Relaxed structures: BiTeBr on HfSSe

In the stack, the two sheets are strained by up to about 3% to share a cell.

The stack (Bi3Br3Hf4S4Se4Te3), relaxed in r2SCAN+rVV10:
21
Lattice="7.396 0 0 -3.698 6.4051 0 0 0 24.0098" pbc="T T F"
S 0 2.135 7.002
S 3.698 2.135 7.002
S -1.849 5.337 7.002
S 1.849 5.337 7.002
Hf 0 0 8.388
Hf 3.698 0 8.388
Hf -1.849 3.203 8.387
Hf 1.849 3.202 8.387
Se 1.85 1.065 9.988
Se 5.548 1.071 9.983
Se 0.001 4.27 9.994
Se 3.696 4.27 9.99
Br 5.239 0.166 13.431
Br 1.541 2.309 13.428
Br -2.153 4.441 13.426
Bi 0.31 0.17 15.258
Bi 4.008 2.305 15.259
Bi 0.31 4.44 15.256
Te 2.775 0.171 17.013
Te -0.923 2.304 17.013
Te 2.776 4.44 17.013
